Relaxed point defects in Ba2ZnP2O8 (C2/m)

Each is one defect in a periodic cell, named by the atoms that it adds and removes. Nearby atoms may have rearranged, and its site needn't be the most stable one. Unless it was free, the lattice is the bulk crystal's, which may come from another functional.

One O vacancy (Ba10O39P10Zn5, charge +2), loosely relaxed in r2SCAN:
64
Lattice="6.1014 -7.7981 0.0108 -7.9398 -2.5993 6.616 -4.2629 -7.7981 -6.6377" pbc="T T T"
O -2.914 -8.975 -6.197
P -3.051 -10.3 -5.32
Ba -0.872 -12.931 -4.74
O -4.356 -10.259 -4.56
O 1.877 -12.965 -4.39
O -1.841 -10.329 -4.381
O 3.626 -10.639 -2.521
O -2.466 -12.943 -2.337
O -8.658 -10.356 -2.312
O -2.48 -7.796 -2.284
O 0.029 -12.954 -2.173
Ba -3.342 -15.525 -2.053
O -6.157 -10.39 -2.076
O 0.013 -7.811 -2.094
Ba 2.619 -7.79 -1.952
Ba -3.488 -10.371 -1.926
Ba -3.51 -5.322 -1.696
P -1.366 -2.714 -1.475
P -1.261 -12.958 -1.376
P -7.477 -10.364 -1.332
P -1.288 -7.817 -1.308
O 4.41 -9.264 -0.573
O -1.388 -14.223 -0.475
O -1.425 -3.931 -0.52
O -7.361 -14.352 -0.36
O -1.378 -11.721 -0.445
O -7.636 -11.624 -0.419
O -7.61 -9.123 -0.395
O -1.426 -9.077 -0.413
O -1.407 -6.579 -0.376
Zn -6.156 -12.853 -0.102
Zn -0.236 -0.326 -0.117
Zn 0.025 -10.377 -0.024
Zn -6.144 -7.814 0.007
Zn 0.004 -5.206 -0.033
O -4.641 -14.383 0.414
O -4.692 -11.704 0.389
O -4.747 -9.181 0.378
O 1.417 -9.017 0.366
O 1.454 -6.492 0.351
O 1.333 -3.727 0.377
O -4.724 -6.488 0.49
O -4.711 -3.97 0.475
P -4.82 -10.426 1.294
P 1.309 -7.754 1.265
P -4.812 -5.224 1.395
P -4.77 -15.248 1.611
Ba -2.487 -12.821 1.855
Ba -2.622 -7.826 1.935
Ba -2.714 -2.621 1.91
Ba -8.676 -10.498 1.967
O -6.106 -10.478 2.096
O 0.015 -7.727 2.053
O -3.607 -10.405 2.235
O -9.615 -7.932 2.21
O 2.515 -7.756 2.226
O -6.092 -5.22 2.205
O -3.594 -5.234 2.329
O -4.183 -7.909 4.501
O -7.95 -5.136 4.484
O -1.672 -7.804 4.569
Ba -5.273 -5.256 4.735
P -2.939 -7.831 5.39
O -2.932 -9.049 6.382

One O vacancy (Ba10O39P10Zn5, charge +1, atomic moments summing to 0.6 μB), loosely relaxed in r2SCAN:
64
Lattice="6.1014 -7.7981 0.0108 -7.9398 -2.5993 6.616 -4.2629 -7.7981 -6.6377" pbc="T T T"
O -2.899 -8.966 -6.175
P -3.021 -10.295 -5.305
Ba -0.828 -12.923 -4.733
O 1.846 -12.985 -4.471
O -4.321 -10.282 -4.533
O -1.809 -10.319 -4.369
O 3.607 -10.494 -2.373
O -2.471 -12.958 -2.321
O -8.625 -10.387 -2.283
O -2.472 -7.798 -2.287
O 0.022 -12.938 -2.145
O -6.122 -10.384 -2.102
O 0.025 -7.819 -2.096
Ba -3.385 -15.545 -1.985
Ba -3.466 -10.377 -1.903
Ba 2.643 -7.819 -1.917
Ba -3.47 -5.248 -1.847
P -1.271 -12.967 -1.353
P -1.337 -2.646 -1.379
P -7.423 -10.393 -1.322
P -1.279 -7.809 -1.316
O -1.388 -14.245 -0.471
O -1.406 -3.905 -0.476
O -7.449 -14.363 -0.427
O -7.544 -11.657 -0.417
O -1.41 -11.738 -0.413
O 4.51 -9.221 -0.428
O -7.556 -9.145 -0.396
O -1.418 -9.064 -0.407
O -1.395 -6.559 -0.403
Zn -6.1 -12.97 -0.03
Zn 0.001 -10.391 0.001
Zn -6.121 -7.812 0.015
Zn 0.016 -5.193 -0.017
Zn -0.164 -0.179 -0.043
O -4.675 -14.392 0.35
O -4.683 -11.684 0.405
O -4.71 -9.167 0.407
O 1.397 -9.017 0.408
O -4.704 -6.468 0.425
O 1.451 -6.49 0.382
O -4.714 -3.953 0.448
O 1.361 -3.716 0.382
P -4.81 -15.566 1.346
P -4.799 -10.421 1.319
P 1.301 -7.749 1.3
P -4.827 -5.22 1.348
Ba -2.614 -12.982 1.882
Ba -2.638 -7.811 1.901
Ba -2.704 -2.622 1.913
Ba -8.669 -10.439 1.951
O -6.085 -10.443 2.123
O 0.006 -7.706 2.087
O -6.122 -5.24 2.139
O -9.652 -7.888 2.197
O -3.584 -10.416 2.258
O 2.504 -7.758 2.261
O -3.624 -5.225 2.307
O -4.257 -7.881 4.392
O -1.746 -7.827 4.518
O -7.946 -5.104 4.522
Ba -5.278 -5.227 4.708
P -3.033 -7.826 5.313
O -3.09 -9.068 6.273

One Ba vacancy (Ba9O40P10Zn5, charge -2), loosely relaxed in r2SCAN:
64
Lattice="6.1014 -7.7981 0.0108 -7.9398 -2.5993 6.616 -4.2629 -7.7981 -6.6377" pbc="T T T"
Zn -4.231 -7.798 -6.576
O -2.872 -9.187 -6.27
P -2.986 -10.405 -5.327
Ba -0.834 -12.977 -4.738
O -4.311 -10.401 -4.574
O 1.766 -13.031 -4.511
O -1.834 -10.515 -4.34
O -8.548 -10.395 -2.4
O -2.498 -13.044 -2.284
O -6.033 -10.396 -2.273
O 3.58 -10.348 -2.301
O 0.007 -13.06 -2.124
O -2.583 -7.782 -2.096
Ba -3.411 -10.365 -1.977
Ba 2.561 -7.782 -1.954
O -0.021 -7.744 -1.976
Ba -3.432 -5.22 -1.95
Ba -3.449 -15.645 -1.819
P -7.321 -10.398 -1.457
P -1.307 -2.561 -1.367
P -1.289 -13.029 -1.335
P -1.32 -7.777 -1.237
O -7.419 -11.681 -0.609
O -7.42 -9.12 -0.602
O -1.4 -11.746 -0.462
O -1.427 -3.835 -0.48
O -7.545 -14.357 -0.415
O -1.413 -14.248 -0.378
O 4.68 -9.121 -0.424
O -1.42 -9.05 -0.317
O -1.446 -6.522 -0.289
Zn -6.103 -12.953 -0.005
Zn -0.021 -10.391 0.018
Zn -6.096 -7.851 0.014
Zn -0.02 -5.208 0.008
O -4.762 -14.32 0.422
O -4.615 -11.636 0.356
O -4.631 -9.133 0.399
O -10.829 -9.006 0.379
O -4.731 -6.46 0.441
O -4.712 -3.954 0.4
O 1.37 -3.876 0.377
O 1.41 -9.068 0.461
O 1.403 -6.559 0.472
P -4.852 -15.594 1.343
P -4.748 -10.403 1.303
P -4.827 -5.195 1.335
P 1.297 -7.815 1.379
Ba -2.639 -2.615 1.843
Ba -2.667 -13.036 1.88
Ba -2.652 -7.787 1.913
O -6.014 -10.427 2.106
O -6.113 -5.159 2.139
O -3.502 -10.402 2.224
O 0.011 -7.831 2.186
O 2.515 -7.819 2.315
O -9.803 -7.693 2.322
O -3.608 -5.19 2.272
O -4.349 -7.795 4.332
O -1.851 -7.785 4.511
O -7.953 -5.151 4.457
Ba -5.286 -5.157 4.767
P -3.15 -7.801 5.302
O -3.264 -9.071 6.191

One Ba vacancy (Ba9O40P10Zn5, charge -1, atomic moments summing to 0.9 μB), loosely relaxed in r2SCAN:
64
Lattice="6.1014 -7.7981 0.0108 -7.9398 -2.5993 6.616 -4.2629 -7.7981 -6.6377" pbc="T T T"
Zn -4.238 -7.798 -6.579
O -2.874 -9.172 -6.264
P -2.989 -10.402 -5.333
Ba -0.845 -12.992 -4.726
O -4.311 -10.389 -4.578
O 1.761 -13.043 -4.512
O -1.832 -10.504 -4.352
O -8.539 -10.401 -2.381
O -2.493 -13.039 -2.279
O -6.026 -10.4 -2.257
O 3.598 -10.348 -2.289
O 0.008 -13.06 -2.117
O -2.58 -7.775 -2.1
Ba -3.39 -10.361 -1.985
O -0.021 -7.744 -1.986
Ba 2.562 -7.788 -1.943
Ba -3.437 -5.212 -1.939
Ba -3.436 -15.64 -1.847
P -7.313 -10.399 -1.443
P -1.287 -2.562 -1.361
P -1.286 -13.024 -1.329
P -1.318 -7.777 -1.241
O -7.409 -11.684 -0.591
O -7.411 -9.123 -0.585
O -1.4 -11.743 -0.453
O -1.407 -3.834 -0.471
O -7.526 -14.354 -0.409
O -1.416 -14.247 -0.374
O 4.703 -9.117 -0.418
O -1.418 -9.05 -0.324
O -1.44 -6.522 -0.294
Zn -6.106 -12.969 -0.012
Zn -0.019 -10.392 0.017
Zn -6.104 -7.83 0.01
Zn -0.018 -5.208 0.008
O -4.772 -14.322 0.423
O -4.647 -11.645 0.352
O -4.659 -9.14 0.385
O 1.401 -9.066 0.448
O -10.837 -9.01 0.376
O -4.737 -6.469 0.442
O -4.714 -3.958 0.393
O 1.368 -3.868 0.369
O 1.391 -6.555 0.47
P -4.862 -15.599 1.342
P -4.772 -10.403 1.295
P -4.832 -5.196 1.331
P 1.286 -7.817 1.372
Ba -2.655 -2.607 1.836
Ba -2.651 -13.03 1.893
Ba -2.651 -7.789 1.916
O -6.042 -10.43 2.092
O -6.114 -5.158 2.138
O -3.528 -10.408 2.21
O 0.001 -7.833 2.179
O 2.503 -7.819 2.308
O -9.8 -7.699 2.305
O -3.616 -5.193 2.27
O -4.337 -7.798 4.349
O -1.837 -7.782 4.516
O -7.935 -5.147 4.462
Ba -5.288 -5.166 4.752
P -3.132 -7.802 5.305
O -3.242 -9.067 6.204

One Zn vacancy (Ba10O40P10Zn4, charge -2), loosely relaxed in r2SCAN:
64
Lattice="6.1014 -7.7981 0.0108 -7.9398 -2.5993 6.616 -4.2629 -7.7981 -6.6377" pbc="T T T"
O -2.583 -9.296 -6.135
P -2.854 -10.503 -5.262
Ba -0.729 -13.132 -4.78
O 1.884 -13.029 -4.504
O -4.189 -10.494 -4.519
O -1.714 -10.609 -4.212
O 3.576 -10.484 -2.392
O -8.531 -10.363 -2.345
O -2.488 -7.829 -2.303
O -2.542 -13.084 -2.239
O -6.03 -10.331 -2.18
O -0.022 -13.146 -2.114
O 0.011 -7.831 -2.113
Ba -3.415 -10.448 -1.943
Ba 2.703 -7.787 -1.857
Ba -3.453 -5.228 -1.948
Ba -3.562 -15.663 -1.842
P -7.328 -10.353 -1.393
P -1.368 -2.612 -1.368
P -1.314 -13.065 -1.322
P -1.29 -7.827 -1.336
O -7.573 -14.222 -0.464
O -1.392 -11.757 -0.478
O -7.429 -11.594 -0.473
O -7.459 -9.102 -0.482
O -1.423 -3.931 -0.508
O 4.463 -9.244 -0.431
O -1.427 -9.086 -0.428
O -1.423 -6.582 -0.418
O -1.437 -14.253 -0.326
Zn -6.094 -13 -0.016
Zn -0.005 -10.419 -0.029
Zn -6.092 -7.775 0.005
Zn -0.004 -5.194 -0.003
O -4.663 -3.942 0.309
O -4.677 -11.612 0.401
O -4.673 -9.108 0.412
O -10.565 -8.95 0.416
O 1.473 -3.972 0.449
O -4.675 -14.263 0.491
O 1.36 -9.094 0.465
O 1.329 -6.602 0.457
O -4.708 -6.437 0.462
P -4.811 -10.367 1.319
P -4.786 -5.129 1.306
P -4.734 -15.581 1.352
P 1.227 -7.843 1.377
Ba -8.805 -10.406 1.839
Ba -2.539 -2.531 1.829
Ba -2.651 -12.969 1.928
Ba -2.683 -7.748 1.93
O -6.112 -10.363 2.096
O -6.078 -5.048 2.099
O -0.07 -7.865 2.163
O -3.558 -5.111 2.222
O -3.613 -10.364 2.287
O 2.43 -7.833 2.329
O -9.676 -7.711 2.375
O -4.385 -7.587 4.197
O -1.911 -7.702 4.501
O -7.984 -5.162 4.493
Ba -5.365 -5.063 4.766
P -3.245 -7.69 5.247
O -3.515 -8.899 6.119

One Zn vacancy (Ba10O40P10Zn4, charge -1, atomic moments summing to 0.9 μB), loosely relaxed in r2SCAN:
64
Lattice="6.1014 -7.7981 0.0108 -7.9398 -2.5993 6.616 -4.2629 -7.7981 -6.6377" pbc="T T T"
O -2.605 -9.282 -6.152
P -2.866 -10.498 -5.278
Ba -0.75 -13.141 -4.755
O 1.874 -13.047 -4.512
O -4.197 -10.474 -4.536
O -1.722 -10.597 -4.239
O 3.589 -10.497 -2.377
O -2.527 -13.077 -2.253
O -8.532 -10.36 -2.34
O -2.476 -7.829 -2.307
O -6.037 -10.34 -2.169
O -0.017 -13.153 -2.116
O 0.016 -7.827 -2.111
Ba -3.53 -15.654 -1.864
Ba -3.42 -10.434 -1.919
Ba 2.682 -7.786 -1.878
Ba -3.459 -5.259 -1.917
P -7.333 -10.353 -1.383
P -1.352 -2.623 -1.363
P -1.308 -13.063 -1.324
P -1.284 -7.827 -1.333
O -1.384 -11.754 -0.482
O -7.447 -11.603 -0.467
O -7.469 -9.108 -0.465
O -1.402 -3.928 -0.491
O -7.56 -14.236 -0.443
O 4.47 -9.242 -0.437
O -1.418 -9.083 -0.424
O -1.415 -6.578 -0.415
O -1.442 -14.255 -0.332
Zn -6.096 -12.979 -0.023
Zn 0 -10.419 -0.032
Zn -6.098 -7.775 0.009
Zn -0.001 -5.215 0.002
O -4.659 -3.941 0.315
O -4.685 -11.616 0.399
O -4.682 -9.111 0.408
O 1.369 -9.087 0.449
O -10.572 -8.953 0.421
O 1.461 -3.959 0.428
O -4.697 -14.266 0.475
O 1.347 -6.592 0.451
O -4.716 -6.44 0.467
P -4.749 -15.57 1.347
P -4.816 -10.367 1.317
P -4.793 -5.131 1.308
P 1.233 -7.842 1.367
Ba -2.571 -2.542 1.849
Ba -2.64 -12.938 1.903
Ba -8.782 -10.407 1.863
Ba -2.681 -7.759 1.903
O -6.116 -10.367 2.095
O -6.084 -5.041 2.1
O -0.063 -7.856 2.153
O -3.573 -5.117 2.237
O -3.624 -10.365 2.29
O 2.431 -7.835 2.324
O -9.688 -7.698 2.361
O -4.378 -7.599 4.224
O -1.903 -7.721 4.52
O -7.974 -5.145 4.496
Ba -5.349 -5.056 4.737
P -3.233 -7.696 5.263
O -3.493 -8.913 6.137

One interstitial O atom (Ba10O41P10Zn5, charge -2), loosely relaxed in r2SCAN:
66
Lattice="6.1014 -7.7981 0.0108 -7.9398 -2.5993 6.616 -4.2629 -7.7981 -6.6377" pbc="T T T"
O -2.977 -9.161 -6.11
P -3.151 -10.445 -5.258
Ba -0.583 -12.666 -4.664
O 1.964 -13.513 -4.561
O -4.496 -10.553 -4.581
O 0.749 -10.443 -4.384
O -2.078 -10.442 -4.177
O -8.611 -10.33 -2.37
O 3.651 -10.376 -2.312
O -2.466 -12.998 -2.248
O -6.116 -10.372 -2.212
O -2.508 -7.819 -2.249
O 0.037 -13.068 -2.037
O 0.008 -7.755 -2.048
Ba -3.449 -5.169 -2.001
Ba -3.446 -15.54 -1.915
Ba -3.518 -10.458 -1.903
Ba 2.654 -7.811 -1.927
P -7.402 -10.368 -1.402
P -1.275 -13.008 -1.282
P -1.308 -7.786 -1.301
P -1.261 -2.578 -1.345
O -7.501 -14.351 -0.533
O -7.548 -11.609 -0.513
O -7.469 -9.096 -0.509
O -1.394 -3.863 -0.477
O -1.393 -11.726 -0.403
O 4.694 -9.139 -0.411
O -1.408 -9.034 -0.374
O -1.455 -6.518 -0.399
O -1.431 -14.231 -0.335
Zn -6.068 -18.12 0.035
Zn 0.008 -10.373 -0.02
Zn -6.095 -7.825 0.021
Zn 0.005 -5.208 -0.001
O -10.55 -9.131 0.256
O -4.552 -9.109 0.312
O 1.45 -6.513 0.344
O 1.388 -9.014 0.438
O -4.698 -3.942 0.393
O 1.383 -3.841 0.42
O -4.714 -14.458 0.516
O -4.745 -11.603 0.5
O -4.736 -6.45 0.462
Zn -6.245 -13.047 0.638
P -4.68 -15.795 1.309
P -4.746 -10.29 1.318
P 1.32 -7.715 1.315
P -4.844 -5.173 1.338
Ba -2.707 -13.027 1.903
Ba -2.626 -7.741 1.887
Ba -2.746 -2.55 1.871
Ba -8.558 -10.8 1.964
O -6.008 -10.028 2.116
O 0.014 -7.658 2.092
O -6.133 -5.122 2.134
O -3.524 -10.339 2.257
O -9.614 -7.902 2.292
O 2.514 -7.745 2.267
O -3.635 -5.168 2.29
O -4.307 -7.822 4.258
O -1.803 -7.821 4.428
O -7.897 -5.161 4.493
Ba -5.258 -5.182 4.762
P -3.1 -7.8 5.223
O -3.202 -9.066 6.127

One interstitial O atom (Ba10O41P10Zn5, charge -1, atomic moments summing to 0.8 μB), loosely relaxed in r2SCAN:
66
Lattice="6.1014 -7.7981 0.0108 -7.9398 -2.5993 6.616 -4.2629 -7.7981 -6.6377" pbc="T T T"
O -2.916 -9.148 -6.166
P -3.044 -10.426 -5.293
Ba -0.701 -12.9 -4.698
O 1.9 -13.396 -4.498
O -4.355 -10.498 -4.538
O 0.778 -10.412 -4.402
O -1.872 -10.424 -4.302
O -2.461 -12.998 -2.278
O 3.62 -10.392 -2.297
O -8.595 -10.341 -2.347
O -2.482 -7.826 -2.272
O -6.099 -10.392 -2.167
O 0.037 -13.056 -2.073
O 0.024 -7.779 -2.08
Ba -3.458 -15.548 -1.891
Ba -3.474 -10.439 -1.917
Ba 2.66 -7.793 -1.909
Ba -3.441 -5.214 -1.932
P -7.395 -10.38 -1.377
P -1.27 -13.007 -1.308
P -1.283 -7.801 -1.315
P -1.276 -2.59 -1.349
O -7.549 -14.354 -0.47
O -7.563 -11.618 -0.472
O -7.481 -9.116 -0.469
O -1.389 -3.86 -0.456
O -1.425 -14.237 -0.369
O -1.391 -11.732 -0.422
O 4.697 -9.144 -0.416
O -1.394 -9.047 -0.39
O -1.421 -6.537 -0.411
Zn -6.077 -18.152 0.003
Zn 0.018 -10.384 -0.022
Zn -6.089 -7.814 -0.001
Zn 0.016 -5.207 -0.009
O -10.646 -9.085 0.302
O -4.589 -9.126 0.328
O -4.715 -6.452 0.44
O 1.447 -6.525 0.386
O -4.685 -3.941 0.392
O 1.409 -3.841 0.391
Zn -6.298 -13.004 0.462
O -4.774 -11.623 0.51
O 1.407 -9.033 0.451
O -4.772 -14.397 0.553
P -4.756 -15.731 1.342
P -4.776 -10.309 1.33
P 1.317 -7.75 1.336
P -4.825 -5.179 1.328
Ba -2.697 -13.015 1.888
Ba -8.661 -10.53 1.923
Ba -2.631 -7.76 1.896
Ba -2.676 -2.578 1.887
O -6.049 -10.091 2.129
O 0.019 -7.707 2.122
O -6.122 -5.141 2.111
O -3.554 -10.356 2.268
O -9.658 -7.878 2.295
O 2.522 -7.761 2.284
O -3.624 -5.177 2.287
O -4.317 -7.817 4.289
O -1.819 -7.786 4.478
O -7.921 -5.173 4.476
Ba -5.268 -5.185 4.725
P -3.12 -7.79 5.261
O -3.218 -9.06 6.164

One interstitial Ba atom (Ba11O40P10Zn5, charge +2), loosely relaxed in r2SCAN:
66
Lattice="6.1014 -7.7981 0.0108 -7.9398 -2.5993 6.616 -4.2629 -7.7981 -6.6377" pbc="T T T"
O -2.908 -9.176 -6.264
P -3.051 -10.44 -5.353
Ba -0.825 -13.019 -4.756
O -4.347 -10.426 -4.574
O 1.903 -13.002 -4.507
O -1.844 -10.439 -4.396
O 3.632 -10.486 -2.371
O -2.474 -7.724 -2.416
O -2.55 -12.961 -2.337
O -8.606 -10.345 -2.324
O -0.045 -12.888 -2.156
O -6.104 -10.341 -2.154
O 0.017 -7.48 -2.239
Ba -3.522 -15.561 -1.98
Ba -3.471 -10.354 -1.987
Ba 2.711 -7.981 -1.856
Ba -3.545 -5.19 -1.913
P -1.282 -7.695 -1.451
P -1.349 -12.945 -1.381
P -7.397 -10.345 -1.371
P -1.266 -2.73 -1.422
O 4.856 -9.172 -0.667
O -1.301 -9.015 -0.648
O -7.599 -14.342 -0.493
O -1.433 -14.216 -0.485
O -7.526 -11.616 -0.467
O -1.5 -11.705 -0.442
O -7.531 -9.105 -0.443
O -1.48 -6.523 -0.448
O -1.49 -3.864 -0.392
Zn -6.104 -7.759 -0.223
Zn -0.035 -10.388 -0.051
Zn -6.171 -13.028 -0.042
Zn -0.076 -5.223 0.101
O -4.714 -9.104 0.328
O 1.44 -9.08 0.342
O -10.793 -9.049 0.341
O -4.714 -14.329 0.354
O 1.346 -6.572 0.406
O -4.71 -6.459 0.354
O 1.347 -3.885 0.365
O -4.878 -11.608 0.48
O -4.855 -3.961 0.523
P -4.778 -15.59 1.269
P -4.905 -10.296 1.3
P 1.272 -7.848 1.291
P -4.893 -5.271 1.341
Ba -2.79 -12.821 1.748
Ba -8.885 -10.559 1.758
Ba -2.63 -7.802 1.808
Ba -2.701 -2.635 1.89
O -6.189 -10.129 2.118
O -0.034 -7.931 2.06
O -9.593 -7.786 2.135
O -6.194 -5.454 2.134
O -3.702 -10.329 2.258
O 2.471 -7.825 2.251
O -3.702 -5.253 2.308
Ba -7.035 -7.811 3.19
O -4.524 -7.816 4.346
O -1.983 -7.813 4.413
O -7.931 -5.587 4.383
Ba -5.259 -5.039 4.764
P -3.25 -7.811 5.242
O -3.327 -9.066 6.163
Zn -1.842 -10.36 6.545

One interstitial Ba atom (Ba11O40P10Zn5, charge +1, atomic moments summing to 0.5 μB), loosely relaxed in r2SCAN:
66
Lattice="6.1014 -7.7981 0.0108 -7.9398 -2.5993 6.616 -4.2629 -7.7981 -6.6377" pbc="T T T"
O -2.905 -9.156 -6.263
P -3.029 -10.419 -5.343
Ba -0.847 -13.015 -4.761
O -4.325 -10.402 -4.566
O 1.869 -13.005 -4.508
O -1.824 -10.401 -4.381
O -2.552 -12.939 -2.366
O 3.594 -10.451 -2.37
O -8.616 -10.39 -2.36
O -2.496 -7.76 -2.424
O -0.003 -7.608 -2.263
O -0.05 -12.873 -2.159
O -6.117 -10.383 -2.175
Ba -3.496 -15.571 -1.974
Ba -3.501 -10.346 -1.971
Ba 2.69 -7.949 -1.853
Ba -3.547 -5.209 -1.897
P -1.3 -7.744 -1.461
P -1.36 -12.936 -1.395
P -7.412 -10.372 -1.397
P -1.297 -2.682 -1.429
O 4.785 -9.156 -0.61
O -1.346 -9.047 -0.625
O -7.58 -14.344 -0.493
O -1.476 -14.202 -0.507
O -7.532 -11.638 -0.481
O -7.57 -9.133 -0.485
O -1.469 -6.555 -0.479
O -1.507 -11.701 -0.448
O -1.475 -3.856 -0.441
Zn 0.047 -5.226 -0.206
Zn -0.036 -10.391 -0.056
Zn -6.162 -13.024 -0.039
Zn -6.213 -7.761 0.069
O -4.706 -9.129 0.336
O 1.438 -9.089 0.346
O -4.717 -14.334 0.37
O -10.805 -9.049 0.355
O 1.397 -6.588 0.414
O -4.706 -6.433 0.37
O 1.392 -3.859 0.383
O -4.855 -11.629 0.489
O -4.833 -3.943 0.518
P -4.802 -15.592 1.283
P -4.884 -10.314 1.313
P 1.284 -7.857 1.297
P -4.879 -5.246 1.353
Ba -8.851 -10.525 1.742
Ba -2.759 -12.852 1.754
Ba -2.634 -7.78 1.79
Ba -2.672 -2.653 1.86
O -6.166 -10.177 2.137
O -0.027 -7.931 2.058
O -9.641 -7.789 2.177
O -6.177 -5.383 2.153
O -3.675 -10.346 2.266
O 2.474 -7.853 2.271
O -3.685 -5.23 2.318
Ba -7.057 -7.789 3.251
O -4.477 -7.809 4.324
O -1.947 -7.8 4.413
O -7.957 -5.431 4.361
Ba -5.28 -5.074 4.764
P -3.219 -7.805 5.234
O -3.308 -9.059 6.153
Zn -1.859 -10.372 6.565

One interstitial Zn atom (Ba10O40P10Zn6, charge +2), loosely relaxed in r2SCAN:
66
Lattice="6.1014 -7.7981 0.0108 -7.9398 -2.5993 6.616 -4.2629 -7.7981 -6.6377" pbc="T T T"
O -2.913 -9.058 -6.299
P -3.026 -10.334 -5.396
Ba -0.846 -12.947 -4.795
O -4.311 -10.339 -4.594
O -1.804 -10.337 -4.458
O 1.885 -12.145 -4.361
Zn 2.198 -10.395 -3.73
O -2.428 -12.964 -2.401
O -8.563 -10.384 -2.329
O -2.457 -7.847 -2.316
O 0.083 -12.986 -2.242
O 3.384 -10.398 -2.245
O -6.072 -10.168 -2.052
O 0.031 -7.955 -2.146
Ba -3.414 -15.571 -1.984
Ba -3.437 -10.411 -2.01
Ba 2.624 -7.628 -1.772
Ba -3.431 -5.381 -1.802
P -1.214 -12.98 -1.455
P -1.399 -2.592 -1.382
P -7.397 -10.326 -1.328
P -1.259 -7.873 -1.342
O -7.439 -14.315 -0.493
O -1.351 -14.232 -0.539
O -1.322 -11.735 -0.531
O -7.455 -11.62 -0.466
O 4.58 -9.14 -0.47
O -1.347 -6.587 -0.473
O -1.484 -3.856 -0.498
O -7.655 -9.124 -0.362
O -1.44 -9.093 -0.399
Zn -6.047 -12.974 -0.2
Zn 0.051 -10.408 -0.023
Zn -6.183 -7.82 0.041
Zn -0.035 -5.171 -0.03
Zn 5.973 -7.788 0.067
O -4.599 -14.366 0.271
O -4.602 -11.636 0.28
O 1.352 -3.786 0.32
O 1.399 -9.038 0.408
O -4.666 -6.552 0.389
O 1.378 -6.512 0.425
O -4.672 -4.023 0.398
O -5.152 -9.229 0.965
O -11.242 -8.979 0.98
P 1.26 -7.783 1.327
P -4.75 -5.284 1.308
P -4.834 -15.353 1.435
P -4.858 -10.642 1.438
Ba -2.422 -12.984 1.746
Ba -8.833 -10.341 1.884
Ba -2.667 -7.911 1.928
Ba -2.682 -2.597 1.921
O -0.038 -7.793 2.105
O -6.03 -5.306 2.125
O -6.089 -11.246 2.248
O -3.524 -5.279 2.226
O 2.468 -7.775 2.275
O -9.719 -7.587 2.344
O -3.658 -10.613 2.375
O -4.289 -7.78 4.31
O -8.105 -5.167 4.371
O -1.788 -7.931 4.531
Ba -5.307 -5.171 4.695
P -3.097 -7.805 5.28
O -3.307 -9.013 6.249

One interstitial Zn atom (Ba10O40P10Zn6, charge +1, atomic moments summing to 0.5 μB), loosely relaxed in r2SCAN:
66
Lattice="6.1014 -7.7981 0.0108 -7.9398 -2.5993 6.616 -4.2629 -7.7981 -6.6377" pbc="T T T"
Zn 1.723 -15.58 -6.556
O -2.896 -9.063 -6.283
P -3.011 -10.34 -5.383
Ba -0.826 -12.957 -4.779
O -4.301 -10.34 -4.584
O 1.873 -12.127 -4.353
O -1.798 -10.341 -4.433
Zn 1.703 -10.401 -3.265
O -2.452 -13.01 -2.392
O -8.543 -10.406 -2.359
O 3.55 -10.383 -2.371
O -2.465 -7.805 -2.32
O 0.046 -13.199 -2.229
O 0.024 -7.623 -2.163
O -6.053 -10.186 -2.07
Ba -3.434 -15.598 -1.984
Ba -3.397 -10.412 -1.987
Ba 2.643 -7.646 -1.8
Ba -3.44 -5.349 -1.825
P -1.241 -13.054 -1.438
P -7.381 -10.344 -1.351
P -1.256 -7.783 -1.358
P -1.33 -2.581 -1.411
O -1.278 -11.765 -0.579
O -7.435 -14.314 -0.486
O -1.44 -14.255 -0.467
O -7.446 -11.626 -0.476
O -1.317 -9.088 -0.529
O 4.613 -9.143 -0.473
O -1.446 -3.854 -0.531
Zn 0.199 -10.43 -0.357
O -7.656 -9.136 -0.4
O -1.441 -6.585 -0.378
Zn -6.041 -12.965 -0.09
Zn -0.046 -5.187 -0.026
Zn -6.211 -7.81 0.058
O -4.606 -14.361 0.275
O -4.592 -11.602 0.29
O 1.367 -3.796 0.343
O 1.456 -9.03 0.361
O -4.682 -6.563 0.384
O 1.36 -6.511 0.439
O -4.618 -4.041 0.365
O -5.205 -9.226 0.991
O -11.246 -8.964 0.97
P 1.271 -7.809 1.31
P -4.749 -5.285 1.289
P -4.862 -15.327 1.457
P -4.902 -10.649 1.471
Ba -2.484 -12.947 1.804
Ba -8.817 -10.325 1.882
Ba -2.669 -7.944 1.897
Ba -2.677 -2.61 1.896
O -0.028 -7.865 2.085
O -6.036 -5.271 2.093
O -3.532 -5.297 2.225
O -6.107 -11.275 2.254
O 2.475 -7.789 2.266
O -9.727 -7.601 2.343
O -3.684 -10.564 2.391
O -4.289 -7.771 4.311
O -7.981 -5.141 4.419
O -1.796 -7.932 4.52
Ba -5.283 -5.174 4.68
P -3.097 -7.797 5.282
O -3.312 -9.013 6.24
